Relaxed structures from a DFT study of these cases:
- W on Rh's site in RhAl (Pm-3m)
- W on Al's site in RhAl (Pm-3m)

They can include metastable forms and reference structures, such as a clean host or a free molecule. Learned potentials proposed many of the starting structures, and made any amorphous part.

A periodic cell (Al108Rh107W), relaxed in r2SCAN:
216
Lattice="8.9369 8.9369 8.9369 -8.9369 8.9369 -8.9369 -8.9369 8.9369 8.9369" pbc="T T T"
Al -7.447 7.447 -7.447
Rh -5.959 5.959 -5.959
Rh -8.937 8.937 -5.897
Rh -5.945 8.937 -5.945
Al -4.468 4.468 -4.468
Al -4.469 7.448 -4.469
Al -7.45 7.45 -4.465
Al -10.424 10.424 -4.465
Al -7.45 10.424 -4.465
Al -4.469 10.426 -4.469
Rh -2.978 2.978 -2.978
Rh -5.958 5.958 -2.979
Rh -2.979 5.958 -2.979
Rh -8.937 8.937 -2.955
Rh -5.957 8.937 -2.972
Rh -2.979 8.937 -2.979
Rh -11.916 11.916 -2.979
Rh -8.937 11.917 -2.972
Rh -5.958 11.916 -2.979
Rh -2.979 11.915 -2.979
Al -1.49 1.49 -1.49
Al -4.468 4.468 -1.489
Al -1.487 4.472 -1.487
Al -7.447 7.447 -1.487
Al -4.468 7.448 -1.489
Al -1.49 7.45 -1.49
Al -10.427 10.427 -1.487
Al -7.447 10.427 -1.487
Al -4.468 10.426 -1.489
Al -1.49 10.424 -1.49
Al -13.406 13.406 -1.489
Al -10.426 13.405 -1.489
Al -7.448 13.405 -1.489
Al -4.468 13.406 -1.489
Al -1.487 13.402 -1.487
W 0 0 0
Rh -2.992 2.992 0
Rh 0 3.04 0
Rh -5.958 5.958 0
Rh -2.98 5.965 0
Rh 0 5.982 0
Rh -8.937 8.937 0
Rh -5.957 8.937 0
Rh -2.98 8.937 0
Rh 0 8.937 0
Rh -11.916 11.916 0
Rh -8.937 11.917 0
Rh -5.958 11.916 0
Rh -2.98 11.909 0
Rh 0 11.892 0
Rh 0 14.834 0
Rh -14.882 14.882 0
Rh -11.909 14.894 0
Rh -8.937 14.894 0
Rh -5.965 14.894 0
Rh -2.992 14.882 0
Al -1.49 1.49 1.49
Al 1.49 1.49 1.49
Al -4.468 4.468 1.489
Al -1.487 4.472 1.487
Al 1.487 4.472 1.487
Al -7.447 7.447 1.487
Al -4.468 7.448 1.489
Al -1.49 7.45 1.49
Al 1.49 7.45 1.49
Al -10.427 10.427 1.487
Al -7.447 10.427 1.487
Al -4.468 10.426 1.489
Al -1.49 10.424 1.49
Al 1.49 10.424 1.49
Al -13.406 13.406 1.489
Al -10.426 13.405 1.489
Al -7.448 13.405 1.489
Al -4.468 13.406 1.489
Al -1.487 13.402 1.487
Al 1.487 13.402 1.487
Al -13.402 16.387 1.487
Al -10.424 16.384 1.49
Al -7.45 16.384 1.49
Al -4.472 16.387 1.487
Al -1.49 16.383 1.49
Rh -2.978 2.978 2.978
Rh 0 2.992 2.992
Rh 2.978 2.978 2.978
Rh -5.958 5.958 2.979
Rh -2.979 5.958 2.979
Rh 0 5.965 2.98
Rh 2.979 5.958 2.979
Rh -8.937 8.937 2.955
Rh -5.957 8.937 2.972
Rh -2.979 8.937 2.979
Rh 0 8.937 2.98
Rh 2.979 8.937 2.979
Rh -11.916 11.916 2.979
Rh -8.937 11.917 2.972
Rh -5.958 11.916 2.979
Rh -2.979 11.915 2.979
Rh 0 11.909 2.98
Rh 2.979 11.915 2.979
Rh -11.915 14.895 2.979
Rh -8.937 14.894 2.979
Rh -5.958 14.895 2.979
Rh -2.978 14.895 2.978
Rh 0 14.882 2.992
Rh -11.909 17.874 2.98
Rh -8.937 17.874 2.98
Rh -5.965 17.874 2.98
Rh -2.992 17.874 2.992
Al -4.468 4.468 4.468
Al -1.489 4.468 4.468
Al 1.489 4.468 4.468
Al 4.468 4.468 4.468
Al -4.469 7.448 4.469
Al -1.489 7.448 4.468
Al 1.489 7.448 4.468
Al 4.469 7.448 4.469
Al -7.45 7.45 4.465
Al -10.424 10.424 4.465
Al -7.45 10.424 4.465
Al -4.469 10.426 4.469
Al -1.489 10.426 4.468
Al 1.489 10.426 4.468
Al 4.469 10.426 4.469
Al -10.426 13.405 4.469
Al -7.448 13.405 4.469
Al -4.468 13.405 4.468
Al -1.489 13.406 4.468
Al 1.489 13.406 4.468
Al -10.426 16.384 4.468
Al -7.448 16.384 4.468
Al -4.468 16.385 4.468
Al -1.487 16.387 4.472
Al -10.426 19.363 4.468
Al -7.448 19.363 4.468
Al -4.468 19.363 4.468
Rh -8.937 8.937 5.897
Rh -5.945 8.937 5.945
Rh 5.945 8.937 5.945
Rh -8.937 11.929 5.945
Rh -5.959 5.959 5.959
Rh -2.979 5.958 5.958
Rh 0 5.958 5.958
Rh 2.979 5.958 5.958
Rh 5.959 5.959 5.959
Rh -2.972 8.937 5.957
Rh 0 8.937 5.957
Rh 2.972 8.937 5.957
Rh -5.959 11.915 5.959
Rh -2.979 11.916 5.958
Rh 0 11.916 5.958
Rh 2.979 11.916 5.958
Rh -8.937 14.902 5.957
Rh -5.958 14.895 5.958
Rh -2.979 14.895 5.958
Rh 0 14.894 5.965
Rh -8.937 17.874 5.957
Rh -5.958 17.874 5.958
Rh -2.98 17.874 5.965
Rh -8.937 20.846 5.957
Rh -5.958 20.852 5.958
Al -7.447 7.447 7.447
Al -1.487 7.447 7.447
Al 1.487 7.447 7.447
Al 7.447 7.447 7.447
Al -7.447 10.427 7.447
Al -1.487 10.427 7.447
Al 1.487 10.427 7.447
Al -4.469 13.405 7.448
Al -1.489 13.405 7.448
Al 1.489 13.405 7.448
Al -7.447 16.387 7.447
Al -4.468 16.384 7.448
Al -7.447 19.36 7.447
Al -4.468 19.363 7.448
Al -4.465 7.45 7.45
Al 4.465 7.45 7.45
Al -4.465 10.424 7.45
Al 4.465 10.424 7.45
Al -7.45 13.408 7.45
Al -1.49 16.384 7.45
Al -7.45 22.339 7.45
Rh -5.897 8.937 8.937
Rh -2.955 8.937 8.937
Rh 0 8.937 8.937
Rh 2.955 8.937 8.937
Rh 5.897 8.937 8.937
Rh -5.945 11.929 8.937
Rh -2.972 11.917 8.937
Rh 0 11.917 8.937
Rh 2.972 11.917 8.937
Rh -5.957 14.902 8.937
Rh -2.979 14.894 8.937
Rh 0 14.894 8.937
Rh -5.957 17.874 8.937
Rh -2.98 17.874 8.937
Rh -5.957 20.846 8.937
Al -4.465 10.424 10.424
Al -1.487 10.427 10.427
Al 1.487 10.427 10.427
Al 4.465 10.424 10.424
Al -4.469 13.405 10.426
Al -1.489 13.405 10.426
Al 1.489 13.405 10.426
Al -4.468 16.384 10.426
Al -1.49 16.384 10.424
Al -4.468 19.363 10.426
Rh -2.979 11.916 11.916
Rh 0 11.916 11.916
Rh 2.979 11.916 11.916
Rh -2.979 14.895 11.915
Rh 0 14.894 11.909
Rh -2.98 17.874 11.909
Al -1.489 13.406 13.406
Al 1.489 13.406 13.406
Al -1.487 16.387 13.402
Rh 0 14.882 14.882

A periodic cell (Al107Rh108W), relaxed in r2SCAN:
216
Lattice="8.9369 8.9369 8.9369 -8.9369 8.9369 -8.9369 -8.9369 8.9369 8.9369" pbc="T T T"
Rh -5.954 5.955 -5.954
Rh -5.952 8.931 -5.952
Al -4.455 7.434 -4.455
Al -4.457 10.426 -4.457
Al -7.447 10.426 -4.435
Rh -2.979 5.958 -2.979
Rh -5.954 8.933 -2.976
Rh -2.976 8.938 -2.976
Rh -8.941 11.92 -2.976
Rh -5.954 11.92 -2.976
Rh -2.976 11.915 -2.976
Al -1.503 4.482 -1.503
Al -7.447 7.447 -1.486
Al -4.468 7.447 -1.486
Al -1.49 7.451 -1.49
Al -10.427 10.426 -1.486
Al -7.447 10.426 -1.486
Al -4.468 10.426 -1.486
Al -1.487 10.426 -1.487
Al -10.427 13.406 -1.486
Al -7.447 13.406 -1.486
Al -4.468 13.406 -1.486
Al -1.49 13.401 -1.49
Rh -2.982 2.983 -0.004
Rh -0.006 2.985 -0.006
Rh -5.958 5.958 0.001
Rh -2.982 5.961 0.001
Rh -0.004 5.96 -0.004
Rh -8.937 8.937 0.001
Rh -5.958 8.937 0.001
Rh -2.979 8.937 0.001
Rh 0 8.937 0
Rh -11.916 11.915 0.001
Rh -8.937 11.916 0.001
Rh -5.958 11.916 0.001
Rh -2.979 11.915 0.001
Rh 0 11.915 0
Rh -14.891 14.892 -0.004
Rh -11.913 14.892 0.001
Rh -8.936 14.895 0.001
Rh -5.958 14.895 0.001
Rh -2.982 14.892 0.001
Rh -0.004 14.892 -0.004
W 1.489 1.489 1.489
Al -1.5 4.479 1.489
Al 1.489 4.502 1.489
Al -7.447 7.448 1.489
Al -4.47 7.449 1.489
Al -1.49 7.451 1.489
Al 1.489 7.451 1.489
Al -10.425 10.426 1.489
Al -7.447 10.426 1.489
Al -4.469 10.426 1.489
Al -1.489 10.426 1.489
Al 1.489 10.426 1.489
Al -10.424 13.403 1.489
Al -7.447 13.404 1.489
Al -4.47 13.403 1.489
Al -1.49 13.402 1.489
Al 1.489 13.402 1.489
Al -13.394 16.373 1.489
Al -10.423 16.384 1.489
Al -7.447 16.385 1.489
Al -4.472 16.384 1.489
Al -1.5 16.373 1.489
Al 1.489 16.351 1.489
Rh -2.982 2.983 2.983
Rh -0.006 2.985 2.985
Rh 2.985 2.985 2.985
Rh -5.958 5.958 2.978
Rh -2.982 5.961 2.978
Rh -0.004 5.96 2.983
Rh 2.983 5.96 2.983
Rh -8.937 8.937 2.978
Rh -5.958 8.937 2.978
Rh -2.979 8.937 2.978
Rh 0 8.937 2.979
Rh 2.979 8.937 2.979
Rh -11.916 11.915 2.978
Rh -8.937 11.916 2.978
Rh -5.958 11.916 2.978
Rh -2.979 11.915 2.978
Rh 0 11.915 2.979
Rh 2.979 11.915 2.979
Rh -11.913 14.892 2.978
Rh -8.936 14.895 2.978
Rh -5.958 14.895 2.978
Rh -2.982 14.892 2.978
Rh -0.004 14.892 2.983
Rh -11.913 17.87 2.983
Rh -8.936 17.874 2.979
Rh -5.958 17.874 2.979
Rh -2.982 17.87 2.983
Rh -0.006 17.868 2.985
Al -1.503 4.482 4.482
Al 1.489 4.479 4.479
Al 4.482 4.482 4.482
Al -7.447 7.447 4.465
Al -4.468 7.447 4.465
Al -1.49 7.451 4.469
Al 1.489 7.451 4.469
Al 4.469 7.451 4.469
Al -10.427 10.426 4.465
Al -7.447 10.426 4.465
Al -4.468 10.426 4.465
Al -1.487 10.426 4.466
Al 1.489 10.426 4.468
Al 4.466 10.426 4.466
Al -10.427 13.406 4.465
Al -7.447 13.406 4.465
Al -4.468 13.406 4.465
Al -1.49 13.401 4.469
Al 1.489 13.402 4.469
Al 4.469 13.401 4.469
Al -10.422 16.384 4.469
Al -7.447 16.386 4.466
Al -4.472 16.384 4.469
Al -1.503 16.371 4.482
Al 1.489 16.373 4.479
Al -10.423 19.363 4.469
Al -7.447 19.363 4.468
Al -4.472 19.363 4.469
Al -1.5 19.363 4.479
Rh -2.979 5.958 5.958
Rh 0.001 5.961 5.961
Rh 2.978 5.961 5.961
Rh 5.958 5.958 5.958
Rh -5.954 8.933 5.955
Rh -2.976 8.938 5.955
Rh 0.001 8.937 5.958
Rh 2.978 8.937 5.958
Rh 5.955 8.938 5.955
Rh -8.941 11.92 5.955
Rh -5.954 11.92 5.955
Rh -2.976 11.915 5.955
Rh 0.001 11.915 5.958
Rh 2.978 11.915 5.958
Rh 5.955 11.915 5.955
Rh -8.936 14.897 5.955
Rh -5.959 14.897 5.955
Rh -2.979 14.895 5.958
Rh 0.001 14.892 5.961
Rh 2.978 14.892 5.961
Rh -8.936 17.874 5.958
Rh -5.958 17.874 5.958
Rh -2.982 17.874 5.961
Rh -0.004 17.87 5.96
Rh -8.936 20.852 5.958
Rh -5.958 20.852 5.958
Rh -2.982 20.852 5.961
Al -4.455 7.434 7.434
Al -1.486 7.447 7.447
Al 1.489 7.449 7.449
Al 4.465 7.447 7.447
Al 7.434 7.434 7.434
Al -7.447 10.426 7.414
Al -4.457 10.426 7.436
Al -1.486 10.426 7.447
Al 1.489 10.426 7.448
Al 4.465 10.426 7.447
Al 7.436 10.426 7.436
Al -7.447 13.416 7.436
Al -4.455 13.419 7.434
Al -1.486 13.406 7.447
Al 1.489 13.403 7.449
Al 4.465 13.406 7.447
Al -7.447 16.388 7.447
Al -4.468 16.388 7.447
Al -7.447 19.363 7.448
Al -4.47 19.363 7.449
Al -7.447 22.339 7.447
Al -4.468 22.338 7.447
Al -1.49 16.384 7.451
Rh -5.952 8.931 8.931
Rh -2.976 8.933 8.933
Rh 0.001 8.937 8.937
Rh 2.978 8.937 8.937
Rh 5.955 8.933 8.933
Rh 8.931 8.931 8.931
Rh -5.952 11.922 8.931
Rh -2.976 11.92 8.933
Rh 0.001 11.916 8.937
Rh 2.978 11.916 8.937
Rh -5.954 14.897 8.933
Rh -2.976 14.897 8.938
Rh 0.001 14.895 8.937
Rh -5.958 17.874 8.937
Rh -2.979 17.874 8.937
Rh -5.958 20.852 8.937
Al -4.435 10.426 10.426
Al -1.486 10.426 10.426
Al 1.489 10.426 10.426
Al 4.465 10.426 10.426
Al 7.414 10.426 10.426
Al -4.457 13.416 10.426
Al -1.486 13.406 10.426
Al 1.489 13.404 10.426
Al 4.465 13.406 10.426
Al -4.468 16.388 10.426
Al -1.487 16.386 10.426
Al -4.469 19.363 10.426
Al -4.468 22.339 10.426
Rh -2.976 11.92 11.92
Rh 0.001 11.916 11.916
Rh 2.978 11.916 11.916
Rh -2.976 14.897 11.915
Rh 0.001 14.895 11.915
Rh -2.979 17.874 11.915
Al -1.486 13.406 13.406
Al 1.489 13.403 13.403
Al 4.465 13.406 13.406
Al -1.49 16.384 13.401
Rh 0.001 14.892 14.892
Rh 2.978 14.892 14.892
Rh -0.004 17.87 14.892
Al 1.489 16.373 16.373
